Relaxed crystal structures

ZnRe2O8 (P-3m1), relaxed in rev-vdW-DF2:
{"group": "P-3m1", "cell": {"a": 5.766, "c": 6.211}, "sites": [["Zn", "1a", 0, 0, 0], ["Re", "2d", "1/3", "2/3", 0.2846], ["O", "2d", "1/3", "2/3", 0.5624], ["O", "6i", 0.1683, 0.8317, 0.1923]]}

CdTc2O8 (P-3m1), relaxed in rev-vdW-DF2:
{"group": "P-3m1", "cell": {"a": 6.092, "c": 5.861}, "sites": [["Cd", "1a", 0, 0, 0], ["Tc", "2d", "1/3", "2/3", 0.3093], ["O", "2d", "1/3", "2/3", 0.5997], ["O", "6i", 0.178, 0.822, 0.2146]]}

CdRe2O8 (P-3m1), relaxed in rev-vdW-DF2:
{"group": "P-3m1", "cell": {"a": 6.119, "c": 5.947}, "sites": [["Cd", "1a", 0, 0, 0], ["Re", "2d", "1/3", "2/3", 0.3052], ["O", "2d", "1/3", "2/3", 0.5951], ["O", "6i", 0.1773, 0.8227, 0.2114]]}

ZnTc2O8 (P-3m1), relaxed in rev-vdW-DF2:
{"group": "P-3m1", "cell": {"a": 5.734, "c": 6.187}, "sites": [["Zn", "1a", 0, 0, 0], ["Tc", "2d", "1/3", "2/3", 0.2854], ["O", "2d", "1/3", "2/3", 0.5606], ["O", "6i", 0.1688, 0.8312, 0.1934]]}

HgRe2O8 (P-3m1), relaxed in rev-vdW-DF2:
{"group": "P-3m1", "cell": {"a": 6.356, "c": 5.043}, "sites": [["Hg", "1a", 0, 0, 0], ["Re", "2d", "1/3", "2/3", 0.3398], ["O", "2d", "1/3", "2/3", 0.6814], ["O", "6i", 0.1818, 0.8182, 0.2365]]}

ZrW2O8 (P-3m1), relaxed in rev-vdW-DF2:
{"group": "P-3m1", "cell": {"a": 5.932, "c": 5.971}, "sites": [["Zr", "1a", 0, 0, 0], ["W", "2d", "1/3", "2/3", 0.2961], ["O", "2d", "1/3", "2/3", 0.5867], ["O", "6i", 0.167, 0.833, 0.198]]}

ZrMo2O8 (P-3m1), relaxed in rev-vdW-DF2:
{"group": "P-3m1", "cell": {"a": 5.912, "c": 5.987}, "sites": [["Zr", "1a", 0, 0, 0], ["Mo", "2d", "1/3", "2/3", 0.296], ["O", "2d", "1/3", "2/3", 0.5819], ["O", "6i", 0.1675, 0.8325, 0.1979]]}
